Relaxed structures from a DFT study of an adlayer of AlF on Mo(110)

They can include metastable forms and reference structures, such as a clean host or a free molecule. Learned potentials proposed many of the starting structures, and made any amorphous part.

A slab (AlFMo64), relaxed in rev-vdW-DF2 with the first 32 atoms held:
66
Lattice="10.9074 0 0 -3.6358 10.2836 0 0 0 22.5" pbc="T T F"
Mo 0 0 6
Mo 2.727 0 6
Mo 5.454 0 6
Mo 8.181 0 6
Mo -0.909 2.571 6
Mo 1.818 2.571 6
Mo 4.545 2.571 6
Mo 7.272 2.571 6
Mo -1.818 5.142 6
Mo 0.909 5.142 6
Mo 3.636 5.142 6
Mo 6.363 5.142 6
Mo -2.727 7.713 6
Mo 0 7.713 6
Mo 2.727 7.713 6
Mo 5.454 7.713 6
Mo 0.909 1.285 8.226
Mo 3.636 1.285 8.226
Mo 6.363 1.285 8.226
Mo 9.089 1.285 8.226
Mo 0 3.856 8.226
Mo 2.727 3.856 8.226
Mo 5.454 3.856 8.226
Mo 8.181 3.856 8.226
Mo -0.909 6.427 8.226
Mo 1.818 6.427 8.226
Mo 4.545 6.427 8.226
Mo 7.272 6.427 8.226
Mo -1.818 8.998 8.226
Mo 0.909 8.998 8.226
Mo 3.636 8.998 8.226
Mo 6.363 8.998 8.226
Mo 9.989 2.558 10.442
Mo 2.736 7.726 10.443
Mo 2.727 0 10.461
Mo 5.451 0.004 10.465
Mo 8.181 0 10.461
Mo 1.821 2.564 10.46
Mo 4.537 2.576 10.474
Mo 7.267 2.572 10.465
Mo 0.909 5.141 10.453
Mo 3.644 5.141 10.461
Mo 6.363 5.142 10.461
Mo 9.082 5.143 10.46
Mo -2.72 7.708 10.474
Mo -0.004 7.72 10.461
Mo 5.458 7.712 10.465
Mo -3.633 10.28 10.465
Mo 0.93 1.277 12.609
Mo 3.635 1.29 12.604
Mo 6.375 1.277 12.605
Mo 9.093 1.29 12.593
Mo -0.021 3.827 12.583
Mo 5.449 3.855 12.604
Mo 8.166 3.873 12.609
Mo 4.56 6.41 12.609
Mo 7.276 6.428 12.604
Mo 1.839 6.457 12.584
Mo -1.817 8.994 12.604
Mo 0.888 9.006 12.61
Mo 3.632 8.993 12.593
Mo 6.35 9.007 12.605
Mo 2.709 3.869 12.657
Mo -0.891 6.415 12.656
Al 0.911 5.144 14.667
F 0.904 5.129 16.33

A slab (Al4F4Mo64), relaxed in rev-vdW-DF2 with the first 32 atoms held:
72
Lattice="10.9074 0 0 -3.6358 10.2836 0 0 0 22.5" pbc="T T F"
Mo 0 0 6
Mo 2.727 0 6
Mo 5.454 0 6
Mo 8.181 0 6
Mo -0.909 2.571 6
Mo 1.818 2.571 6
Mo 4.545 2.571 6
Mo 7.272 2.571 6
Mo -1.818 5.142 6
Mo 0.909 5.142 6
Mo 3.636 5.142 6
Mo 6.363 5.142 6
Mo -2.727 7.713 6
Mo 0 7.713 6
Mo 2.727 7.713 6
Mo 5.454 7.713 6
Mo 0.909 1.285 8.226
Mo 3.636 1.285 8.226
Mo 6.363 1.285 8.226
Mo 9.089 1.285 8.226
Mo 0 3.856 8.226
Mo 2.727 3.856 8.226
Mo 5.454 3.856 8.226
Mo 8.181 3.856 8.226
Mo -0.909 6.427 8.226
Mo 1.818 6.427 8.226
Mo 4.545 6.427 8.226
Mo 7.272 6.427 8.226
Mo -1.818 8.998 8.226
Mo 0.909 8.998 8.226
Mo 3.636 8.998 8.226
Mo 6.363 8.998 8.226
Mo -2.727 7.713 10.447
Mo 0 7.713 10.447
Mo 2.727 7.713 10.447
Mo 5.454 7.713 10.447
Mo 0.027 0.006 10.456
Mo 2.754 0.006 10.456
Mo 5.481 0.006 10.456
Mo 8.208 0.006 10.456
Mo -0.909 2.571 10.461
Mo 1.818 2.571 10.461
Mo 4.545 2.571 10.461
Mo 7.272 2.571 10.461
Mo 0.882 5.136 10.455
Mo 3.609 5.136 10.455
Mo 6.336 5.136 10.455
Mo 9.063 5.136 10.455
Mo 0.891 1.295 12.613
Mo 3.617 1.295 12.613
Mo 6.344 1.295 12.613
Mo 9.071 1.295 12.613
Mo 0.018 3.846 12.612
Mo 2.745 3.846 12.612
Mo 5.472 3.846 12.612
Mo 8.199 3.846 12.612
Mo -0.995 6.391 12.652
Mo 1.732 6.391 12.652
Mo 4.458 6.391 12.652
Mo 7.185 6.391 12.652
Mo -1.733 9.032 12.655
Mo 0.994 9.032 12.655
Mo 3.721 9.032 12.655
Mo 6.448 9.032 12.655
Al -2.72 7.704 14.716
Al 0.007 7.704 14.716
Al 2.734 7.703 14.716
Al 5.46 7.703 14.716
F -1.356 7.704 15.977
F 1.371 7.699 15.977
F 4.097 7.704 15.977
F 6.824 7.699 15.977

A slab (Al4F4Mo64), relaxed in rev-vdW-DF2 with the first 32 atoms held:
72
Lattice="10.9074 0 0 -3.6358 10.2836 0 0 0 22.5" pbc="T T F"
Mo 0 0 6
Mo 2.727 0 6
Mo 5.454 0 6
Mo 8.181 0 6
Mo -0.909 2.571 6
Mo 1.818 2.571 6
Mo 4.545 2.571 6
Mo 7.272 2.571 6
Mo -1.818 5.142 6
Mo 0.909 5.142 6
Mo 3.636 5.142 6
Mo 6.363 5.142 6
Mo -2.727 7.713 6
Mo 0 7.713 6
Mo 2.727 7.713 6
Mo 5.454 7.713 6
Mo 0.909 1.285 8.226
Mo 3.636 1.285 8.226
Mo 6.363 1.285 8.226
Mo 9.089 1.285 8.226
Mo 0 3.856 8.226
Mo 2.727 3.856 8.226
Mo 5.454 3.856 8.226
Mo 8.181 3.856 8.226
Mo -0.909 6.427 8.226
Mo 1.818 6.427 8.226
Mo 4.545 6.427 8.226
Mo 7.272 6.427 8.226
Mo -1.818 8.998 8.226
Mo 0.909 8.998 8.226
Mo 3.636 8.998 8.226
Mo 6.363 8.998 8.226
Mo 0 0 10.423
Mo 1.818 2.571 10.422
Mo 3.636 5.141 10.422
Mo 5.454 7.712 10.423
Mo 5.454 0 10.463
Mo 8.176 0.004 10.468
Mo 4.55 2.568 10.468
Mo 7.272 2.571 10.463
Mo 9.993 2.575 10.467
Mo -1.818 5.142 10.463
Mo 0.904 5.146 10.468
Mo 6.368 5.138 10.468
Mo -2.722 7.709 10.468
Mo 0 7.713 10.464
Mo 2.722 7.716 10.468
Mo -0.904 10.28 10.468
Mo 0.908 1.286 12.617
Mo 3.657 1.27 12.64
Mo 6.364 1.284 12.607
Mo 9.068 1.299 12.641
Mo 5.474 3.842 12.64
Mo -0.022 3.871 12.64
Mo 2.727 3.856 12.617
Mo 8.181 3.856 12.607
Mo -0.91 6.427 12.607
Mo 1.798 6.442 12.641
Mo 4.545 6.427 12.617
Mo 7.293 6.413 12.641
Mo -1.796 8.983 12.641
Mo 0.908 8.998 12.607
Mo 3.613 9.013 12.641
Mo 6.363 8.998 12.617
Al 1.817 2.571 14.7
Al 3.637 5.142 14.699
Al 5.453 7.714 14.701
Al -3.635 10.282 14.7
F 1.813 2.573 16.354
F 3.639 5.139 16.354
F 5.449 7.716 16.355
F -3.631 10.279 16.355

A slab (Al6F6Mo64), relaxed in rev-vdW-DF2 with the first 32 atoms held:
76
Lattice="10.9074 0 0 -3.6358 10.2836 0 0 0 22.5" pbc="T T F"
Mo 0 0 6
Mo 2.727 0 6
Mo 5.454 0 6
Mo 8.181 0 6
Mo -0.909 2.571 6
Mo 1.818 2.571 6
Mo 4.545 2.571 6
Mo 7.272 2.571 6
Mo -1.818 5.142 6
Mo 0.909 5.142 6
Mo 3.636 5.142 6
Mo 6.363 5.142 6
Mo -2.727 7.713 6
Mo 0 7.713 6
Mo 2.727 7.713 6
Mo 5.454 7.713 6
Mo 0.909 1.285 8.226
Mo 3.636 1.285 8.226
Mo 6.363 1.285 8.226
Mo 9.089 1.285 8.226
Mo 0 3.856 8.226
Mo 2.727 3.856 8.226
Mo 5.454 3.856 8.226
Mo 8.181 3.856 8.226
Mo -0.909 6.427 8.226
Mo 1.818 6.427 8.226
Mo 4.545 6.427 8.226
Mo 7.272 6.427 8.226
Mo -1.818 8.998 8.226
Mo 0.909 8.998 8.226
Mo 3.636 8.998 8.226
Mo 6.363 8.998 8.226
Mo 2.743 0.006 10.449
Mo -0.895 2.582 10.435
Mo 7.282 2.587 10.441
Mo 0.885 5.133 10.449
Mo 6.344 5.141 10.449
Mo 0.001 7.702 10.437
Mo 2.721 7.708 10.444
Mo 0.015 0.012 10.456
Mo 8.199 0.001 10.456
Mo 1.826 2.565 10.469
Mo 4.549 2.568 10.474
Mo 3.618 5.135 10.458
Mo 9.065 5.139 10.453
Mo -2.729 7.72 10.465
Mo 5.443 7.72 10.46
Mo 1.838 10.282 10.453
Mo 0.927 1.266 12.633
Mo 6.427 1.347 12.615
Mo 9.119 1.323 12.613
Mo 0.002 3.842 12.591
Mo 2.763 3.841 12.632
Mo 5.455 3.868 12.624
Mo 8.183 3.86 12.615
Mo 1.734 6.351 12.626
Mo 4.505 6.388 12.648
Mo 7.185 6.4 12.64
Mo -1.8 9.03 12.619
Mo 3.64 1.309 12.674
Mo -0.979 6.404 12.68
Mo 0.913 8.977 12.652
Mo 3.656 8.963 12.726
Mo 6.418 9.046 12.709
Al 5.394 0.064 14.625
Al 2.858 7.355 14.74
Al -2.591 7.548 14.723
Al 8.137 0.196 14.753
Al 0.146 7.635 14.754
Al 5.563 7.839 14.94
F 6.61 0.347 15.966
F 4.212 7.1 15.967
F 1.508 7.382 16.015
F 7.013 7.398 16.011
F -1.225 7.762 15.986
F 5.351 9.436 15.974

A slab (Al6F6Mo64), relaxed in rev-vdW-DF2 with the first 32 atoms held:
76
Lattice="10.9074 0 0 -3.6358 10.2836 0 0 0 22.5" pbc="T T F"
Mo 0 0 6
Mo 2.727 0 6
Mo 5.454 0 6
Mo 8.181 0 6
Mo -0.909 2.571 6
Mo 1.818 2.571 6
Mo 4.545 2.571 6
Mo 7.272 2.571 6
Mo -1.818 5.142 6
Mo 0.909 5.142 6
Mo 3.636 5.142 6
Mo 6.363 5.142 6
Mo -2.727 7.713 6
Mo 0 7.713 6
Mo 2.727 7.713 6
Mo 5.454 7.713 6
Mo 0.909 1.285 8.226
Mo 3.636 1.285 8.226
Mo 6.363 1.285 8.226
Mo 9.089 1.285 8.226
Mo 0 3.856 8.226
Mo 2.727 3.856 8.226
Mo 5.454 3.856 8.226
Mo 8.181 3.856 8.226
Mo -0.909 6.427 8.226
Mo 1.818 6.427 8.226
Mo 4.545 6.427 8.226
Mo 7.272 6.427 8.226
Mo -1.818 8.998 8.226
Mo 0.909 8.998 8.226
Mo 3.636 8.998 8.226
Mo 6.363 8.998 8.226
Mo -0.006 0.02 10.449
Mo 7.273 2.579 10.446
Mo 3.64 5.122 10.449
Mo -1.819 5.168 10.446
Mo 6.372 5.151 10.431
Mo -0.012 7.691 10.422
Mo -0.921 10.273 10.445
Mo 8.167 0.012 10.466
Mo 4.554 2.549 10.46
Mo -0.903 2.588 10.463
Mo 1.83 2.564 10.48
Mo 0.918 5.134 10.467
Mo -2.734 7.741 10.454
Mo 2.724 7.69 10.45
Mo 5.444 7.716 10.463
Mo 1.822 10.271 10.455
Mo 0.863 8.923 12.55
Mo 0.911 1.281 12.632
Mo 0.025 3.829 12.63
Mo 8.221 3.965 12.616
Mo -0.901 6.422 12.585
Mo 1.842 6.409 12.628
Mo 4.517 6.396 12.626
Mo -1.828 9 12.615
Mo 6.362 9.096 12.639
Mo 3.614 1.227 12.683
Mo 6.409 1.294 12.738
Mo 9.113 1.342 12.654
Mo 2.72 3.848 12.661
Mo 5.482 3.86 12.656
Mo 7.269 6.513 12.666
Mo 3.618 8.939 12.732
Al 1.61 10.126 14.634
Al 4.435 2.672 14.712
Al 6.435 5.081 14.748
Al 5.564 7.696 14.722
Al 7.624 2.626 14.751
Al 4.354 10.183 14.973
F 8.292 1.419 15.97
F 7.204 3.927 15.989
F 5.878 6.345 15.967
F 5.242 8.961 16.028
F 2.74 9.939 16.03
F 4.434 2.667 16.393

A slab (Al6F6Mo64), relaxed in rev-vdW-DF2 with the first 32 atoms held:
76
Lattice="10.9074 0 0 -3.6358 10.2836 0 0 0 22.5" pbc="T T F"
Mo 0 0 6
Mo 2.727 0 6
Mo 5.454 0 6
Mo 8.181 0 6
Mo -0.909 2.571 6
Mo 1.818 2.571 6
Mo 4.545 2.571 6
Mo 7.272 2.571 6
Mo -1.818 5.142 6
Mo 0.909 5.142 6
Mo 3.636 5.142 6
Mo 6.363 5.142 6
Mo -2.727 7.713 6
Mo 0 7.713 6
Mo 2.727 7.713 6
Mo 5.454 7.713 6
Mo 0.909 1.285 8.226
Mo 3.636 1.285 8.226
Mo 6.363 1.285 8.226
Mo 9.089 1.285 8.226
Mo 0 3.856 8.226
Mo 2.727 3.856 8.226
Mo 5.454 3.856 8.226
Mo 8.181 3.856 8.226
Mo -0.909 6.427 8.226
Mo 1.818 6.427 8.226
Mo 4.545 6.427 8.226
Mo 7.272 6.427 8.226
Mo -1.818 8.998 8.226
Mo 0.909 8.998 8.226
Mo 3.636 8.998 8.226
Mo 6.363 8.998 8.226
Mo 8.201 0.005 10.448
Mo 1.823 2.585 10.442
Mo 4.559 2.589 10.424
Mo 6.338 5.138 10.449
Mo 9.067 5.126 10.45
Mo 5.452 7.702 10.433
Mo 8.179 7.708 10.447
Mo 0.025 0.001 10.456
Mo 5.476 0.008 10.454
Mo -0.899 2.563 10.478
Mo 7.279 2.564 10.466
Mo 0.887 5.137 10.451
Mo 3.608 5.143 10.454
Mo -0.009 7.721 10.466
Mo 2.72 7.721 10.467
Mo -0.893 10.282 10.458
Mo 6.382 1.269 12.631
Mo 3.683 1.351 12.551
Mo 0.013 3.84 12.633
Mo 8.208 3.839 12.619
Mo 2.721 3.854 12.621
Mo 5.459 3.85 12.588
Mo -0.989 6.365 12.635
Mo 7.188 6.362 12.627
Mo 3.655 9.034 12.627
Mo 6.374 8.968 12.648
Mo 0.966 1.323 12.67
Mo 9.094 1.292 12.653
Mo 1.733 6.388 12.662
Mo 4.465 6.404 12.672
Mo -1.796 8.987 12.745
Mo 0.964 9.056 12.742
Al 10.755 0.093 14.703
Al 2.891 0.181 14.701
Al 2.818 7.636 14.736
Al -2.609 7.445 14.769
Al 0.114 7.511 14.765
Al 5.565 7.669 14.756
F -1.241 7.284 15.997
F 6.922 7.343 15.983
F 1.484 7.514 16.007
F 4.192 7.767 15.977
F 3.082 0.1 16.359
F 10.594 0.092 16.368

A slab (Al6F6Mo64), relaxed in rev-vdW-DF2 with the first 32 atoms held:
76
Lattice="10.9074 0 0 -3.6358 10.2836 0 0 0 22.5" pbc="T T F"
Mo 0 0 6
Mo 2.727 0 6
Mo 5.454 0 6
Mo 8.181 0 6
Mo -0.909 2.571 6
Mo 1.818 2.571 6
Mo 4.545 2.571 6
Mo 7.272 2.571 6
Mo -1.818 5.142 6
Mo 0.909 5.142 6
Mo 3.636 5.142 6
Mo 6.363 5.142 6
Mo -2.727 7.713 6
Mo 0 7.713 6
Mo 2.727 7.713 6
Mo 5.454 7.713 6
Mo 0.909 1.285 8.226
Mo 3.636 1.285 8.226
Mo 6.363 1.285 8.226
Mo 9.089 1.285 8.226
Mo 0 3.856 8.226
Mo 2.727 3.856 8.226
Mo 5.454 3.856 8.226
Mo 8.181 3.856 8.226
Mo -0.909 6.427 8.226
Mo 1.818 6.427 8.226
Mo 4.545 6.427 8.226
Mo 7.272 6.427 8.226
Mo -1.818 8.998 8.226
Mo 0.909 8.998 8.226
Mo 3.636 8.998 8.226
Mo 6.363 8.998 8.226
Mo 2.728 0.007 10.434
Mo 5.465 0.012 10.437
Mo 1.837 2.599 10.437
Mo 4.574 2.584 10.436
Mo 6.351 5.125 10.432
Mo 9.081 5.119 10.437
Mo -0.021 7.712 10.444
Mo -0.889 2.573 10.457
Mo 7.294 2.555 10.48
Mo 0.904 5.148 10.472
Mo 3.626 5.155 10.473
Mo 2.703 7.709 10.453
Mo 5.432 7.708 10.466
Mo 8.162 7.714 10.454
Mo -3.629 10.281 10.466
Mo 4.559 10.271 10.482
Mo 0.981 1.346 12.635
Mo 3.72 1.362 12.557
Mo 5.467 3.85 12.577
Mo -0.006 3.859 12.634
Mo 2.696 3.87 12.619
Mo 8.189 3.851 12.634
Mo -0.954 6.384 12.627
Mo 4.51 6.44 12.63
Mo 7.229 6.358 12.577
Mo 6.423 1.279 12.695
Mo 9.17 1.316 12.679
Mo 1.797 6.425 12.664
Mo -1.817 9.04 12.687
Mo 0.881 9.044 12.67
Mo 3.608 8.972 12.664
Mo 6.315 8.919 12.773
Al 8.176 7.51 14.631
Al 2.788 0.303 14.707
Al 0.035 7.537 14.738
Al 0.023 0.147 14.759
Al 4.571 10.268 14.75
Al 1.831 9.597 15.034
F 4.158 0.299 15.948
F 9.569 0.159 16.023
F 1.421 0.332 15.985
F -1.421 7.437 15.964
F 1.231 8.099 16.025
F 3.255 10.055 16.072

A slab (Al8F8Mo64), relaxed in rev-vdW-DF2 with the first 32 atoms held:
80
Lattice="10.9074 0 0 -3.6358 10.2836 0 0 0 22.5" pbc="T T F"
Mo 0 0 6
Mo 2.727 0 6
Mo 5.454 0 6
Mo 8.181 0 6
Mo -0.909 2.571 6
Mo 1.818 2.571 6
Mo 4.545 2.571 6
Mo 7.272 2.571 6
Mo -1.818 5.142 6
Mo 0.909 5.142 6
Mo 3.636 5.142 6
Mo 6.363 5.142 6
Mo -2.727 7.713 6
Mo 0 7.713 6
Mo 2.727 7.713 6
Mo 5.454 7.713 6
Mo 0.909 1.285 8.226
Mo 3.636 1.285 8.226
Mo 6.363 1.285 8.226
Mo 9.089 1.285 8.226
Mo 0 3.856 8.226
Mo 2.727 3.856 8.226
Mo 5.454 3.856 8.226
Mo 8.181 3.856 8.226
Mo -0.909 6.427 8.226
Mo 1.818 6.427 8.226
Mo 4.545 6.427 8.226
Mo 7.272 6.427 8.226
Mo -1.818 8.998 8.226
Mo 0.909 8.998 8.226
Mo 3.636 8.998 8.226
Mo 6.363 8.998 8.226
Mo -0.888 2.577 10.446
Mo 1.84 2.577 10.447
Mo 4.567 2.577 10.446
Mo 7.293 2.577 10.446
Mo 0.887 5.136 10.446
Mo 3.615 5.136 10.447
Mo 6.342 5.136 10.445
Mo 9.068 5.136 10.446
Mo 0.015 0 10.452
Mo 2.741 0 10.451
Mo 5.468 0 10.452
Mo 8.195 0 10.452
Mo -0.014 7.713 10.451
Mo 2.713 7.713 10.451
Mo 5.439 7.713 10.452
Mo 8.167 7.713 10.451
Mo 0.979 1.339 12.646
Mo 3.705 1.339 12.647
Mo 6.433 1.341 12.647
Mo 9.159 1.339 12.646
Mo -0.002 3.857 12.615
Mo 2.726 3.857 12.614
Mo 5.454 3.856 12.616
Mo 8.179 3.858 12.616
Mo -0.979 6.374 12.645
Mo 1.748 6.375 12.645
Mo 4.474 6.374 12.645
Mo 7.201 6.375 12.646
Mo -1.816 8.999 12.708
Mo 0.911 9 12.708
Mo 3.638 8.999 12.709
Mo 6.365 9 12.709
Al 2.532 0.241 14.754
Al 5.259 0.243 14.756
Al 7.985 0.242 14.755
Al 10.712 0.244 14.756
Al -2.531 7.476 14.754
Al 0.197 7.474 14.754
Al 2.923 7.476 14.755
Al 5.65 7.474 14.754
F 1.154 0.309 16.026
F 3.88 0.308 16.027
F 6.608 0.309 16.027
F 9.332 0.31 16.026
F -1.152 7.406 16.025
F 1.576 7.406 16.025
F 4.302 7.404 16.025
F 7.029 7.406 16.026

A slab (Al8F8Mo64), relaxed in rev-vdW-DF2 with the first 32 atoms held:
80
Lattice="10.9074 0 0 -3.6358 10.2836 0 0 0 22.5" pbc="T T F"
Mo 0 0 6
Mo 2.727 0 6
Mo 5.454 0 6
Mo 8.181 0 6
Mo -0.909 2.571 6
Mo 1.818 2.571 6
Mo 4.545 2.571 6
Mo 7.272 2.571 6
Mo -1.818 5.142 6
Mo 0.909 5.142 6
Mo 3.636 5.142 6
Mo 6.363 5.142 6
Mo -2.727 7.713 6
Mo 0 7.713 6
Mo 2.727 7.713 6
Mo 5.454 7.713 6
Mo 0.909 1.285 8.226
Mo 3.636 1.285 8.226
Mo 6.363 1.285 8.226
Mo 9.089 1.285 8.226
Mo 0 3.856 8.226
Mo 2.727 3.856 8.226
Mo 5.454 3.856 8.226
Mo 8.181 3.856 8.226
Mo -0.909 6.427 8.226
Mo 1.818 6.427 8.226
Mo 4.545 6.427 8.226
Mo 7.272 6.427 8.226
Mo -1.818 8.998 8.226
Mo 0.909 8.998 8.226
Mo 3.636 8.998 8.226
Mo 6.363 8.998 8.226
Mo 5.462 0.006 10.434
Mo 1.834 2.581 10.445
Mo 4.555 2.579 10.423
Mo 0.9 5.13 10.446
Mo 9.08 5.127 10.437
Mo 8.165 7.721 10.442
Mo 2.734 0.003 10.457
Mo 8.203 0.002 10.455
Mo -0.892 2.564 10.478
Mo 7.302 2.577 10.451
Mo 3.621 5.146 10.468
Mo 6.341 5.14 10.452
Mo -0.015 7.714 10.456
Mo 2.715 7.707 10.451
Mo 5.438 7.714 10.453
Mo -3.631 10.277 10.478
Mo 6.453 1.346 12.59
Mo 3.715 1.353 12.618
Mo 5.428 3.836 12.62
Mo 8.189 3.836 12.637
Mo -0.014 3.862 12.628
Mo 2.722 3.865 12.628
Mo -0.929 6.384 12.606
Mo 1.753 6.389 12.647
Mo 7.243 6.403 12.613
Mo 0.974 1.327 12.666
Mo 9.14 1.287 12.698
Mo 4.457 6.375 12.707
Mo -1.809 9.009 12.699
Mo 0.907 9.015 12.726
Mo 3.619 9.032 12.665
Mo 6.337 8.972 12.731
Al 2.655 0.25 14.745
Al 5.396 0.29 14.727
Al 6.147 5.385 14.721
Al 8.251 7.494 14.668
Al 10.849 0.153 14.78
Al 0.14 7.488 14.756
Al 2.995 7.477 14.778
Al 4.496 9.806 15.013
F 1.315 0.297 16.034
F 4.026 0.377 15.993
F 6.75 0.376 15.953
F 1.533 7.32 15.969
F -1.283 7.4 15.973
F 4.066 8.273 16.041
F 9.508 0.094 16.074
F 6.104 5.207 16.385

A slab (Al8F8Mo64), relaxed in rev-vdW-DF2 with the first 32 atoms held:
80
Lattice="10.9074 0 0 -3.6358 10.2836 0 0 0 22.5" pbc="T T F"
Mo 0 0 6
Mo 2.727 0 6
Mo 5.454 0 6
Mo 8.181 0 6
Mo -0.909 2.571 6
Mo 1.818 2.571 6
Mo 4.545 2.571 6
Mo 7.272 2.571 6
Mo -1.818 5.142 6
Mo 0.909 5.142 6
Mo 3.636 5.142 6
Mo 6.363 5.142 6
Mo -2.727 7.713 6
Mo 0 7.713 6
Mo 2.727 7.713 6
Mo 5.454 7.713 6
Mo 0.909 1.285 8.226
Mo 3.636 1.285 8.226
Mo 6.363 1.285 8.226
Mo 9.089 1.285 8.226
Mo 0 3.856 8.226
Mo 2.727 3.856 8.226
Mo 5.454 3.856 8.226
Mo 8.181 3.856 8.226
Mo -0.909 6.427 8.226
Mo 1.818 6.427 8.226
Mo 4.545 6.427 8.226
Mo 7.272 6.427 8.226
Mo -1.818 8.998 8.226
Mo 0.909 8.998 8.226
Mo 3.636 8.998 8.226
Mo 6.363 8.998 8.226
Mo 2.725 0.013 10.446
Mo -0.906 2.569 10.419
Mo 1.842 2.577 10.448
Mo 6.345 5.129 10.429
Mo -0.017 7.712 10.443
Mo 2.727 7.708 10.432
Mo 7.265 10.272 10.449
Mo 5.454 0.019 10.457
Mo 4.546 2.565 10.488
Mo 7.281 2.572 10.457
Mo 9.087 5.136 10.456
Mo 0.914 5.153 10.456
Mo 3.643 5.152 10.464
Mo 5.448 7.706 10.472
Mo 8.177 7.716 10.474
Mo 4.558 10.267 10.467
Mo 0.922 1.307 12.58
Mo 5.463 3.842 12.616
Mo 8.147 3.872 12.596
Mo 4.532 6.428 12.634
Mo 7.235 6.376 12.596
Mo 1.833 6.468 12.636
Mo 0.891 8.986 12.587
Mo 6.381 1.296 12.667
Mo 9.108 1.286 12.68
Mo 0.019 3.881 12.654
Mo 2.758 3.898 12.653
Mo -0.921 6.425 12.717
Mo 3.621 8.97 12.656
Mo -1.79 9.052 12.666
Mo 3.692 1.327 12.809
Mo 6.332 8.938 12.753
Al 8.194 7.543 14.644
Al 9.688 2.872 14.694
Al 8.262 0.015 14.775
Al 0.15 0.1 14.781
Al 2.005 2.281 14.793
Al 1.07 4.975 14.758
Al 1.748 10.167 14.757
Al 0.096 7.772 14.924
F 6.844 0.065 15.944
F 0.795 6.335 15.936
F 1.246 1.029 15.984
F 1.775 3.716 15.953
F -1.474 7.715 16.001
F 0.878 9.075 15.99
F 6.012 10.156 16.014
F 9.6 2.977 16.366

A slab (Al8F8Mo64), relaxed in rev-vdW-DF2 with the first 32 atoms held:
80
Lattice="10.9074 0 0 -3.6358 10.2836 0 0 0 22.5" pbc="T T F"
Mo 0 0 6
Mo 2.727 0 6
Mo 5.454 0 6
Mo 8.181 0 6
Mo -0.909 2.571 6
Mo 1.818 2.571 6
Mo 4.545 2.571 6
Mo 7.272 2.571 6
Mo -1.818 5.142 6
Mo 0.909 5.142 6
Mo 3.636 5.142 6
Mo 6.363 5.142 6
Mo -2.727 7.713 6
Mo 0 7.713 6
Mo 2.727 7.713 6
Mo 5.454 7.713 6
Mo 0.909 1.285 8.226
Mo 3.636 1.285 8.226
Mo 6.363 1.285 8.226
Mo 9.089 1.285 8.226
Mo 0 3.856 8.226
Mo 2.727 3.856 8.226
Mo 5.454 3.856 8.226
Mo 8.181 3.856 8.226
Mo -0.909 6.427 8.226
Mo 1.818 6.427 8.226
Mo 4.545 6.427 8.226
Mo 7.272 6.427 8.226
Mo -1.818 8.998 8.226
Mo 0.909 8.998 8.226
Mo 3.636 8.998 8.226
Mo 6.363 8.998 8.226
Mo 5.465 0.01 10.448
Mo 1.819 2.578 10.439
Mo 4.546 2.579 10.43
Mo 9.992 2.558 10.443
Mo 6.364 5.133 10.429
Mo 9.083 5.144 10.426
Mo -2.722 7.701 10.44
Mo 5.457 7.711 10.427
Mo 2.735 -0.001 10.454
Mo 8.181 -0.001 10.469
Mo 10.904 0.002 10.489
Mo 7.28 2.549 10.474
Mo 0.898 5.155 10.456
Mo 3.626 5.152 10.478
Mo -0.002 7.709 10.487
Mo 2.724 7.727 10.477
Mo 0.986 1.338 12.626
Mo 3.676 1.315 12.634
Mo 6.378 1.266 12.624
Mo 5.406 3.824 12.644
Mo 8.141 3.795 12.592
Mo 0.004 3.894 12.588
Mo 2.679 3.852 12.648
Mo 7.233 6.366 12.601
Mo 4.534 6.477 12.628
Mo 3.65 9.01 12.64
Mo 6.327 8.985 12.604
Mo 0.928 9.071 12.647
Mo -0.925 6.372 12.693
Mo -1.839 8.976 12.727
Mo 9.165 1.286 12.848
Mo 1.841 6.486 12.76
Al 3.877 4.987 14.738
Al 7.859 7.653 14.684
Al 2.733 0.096 14.758
Al 10.765 0.086 14.791
Al 9.439 3.135 14.849
Al 6.835 4.91 14.779
Al 0.087 7.751 14.76
Al 0.938 4.962 14.927
F 1.342 0.622 15.868
F 8.07 4.022 15.867
F 5.346 4.94 15.921
F 7.115 8.82 15.924
F -0.147 3.82 15.955
F 2.52 4.777 15.964
F 0.442 6.443 16.002
F -0.185 9.147 15.983
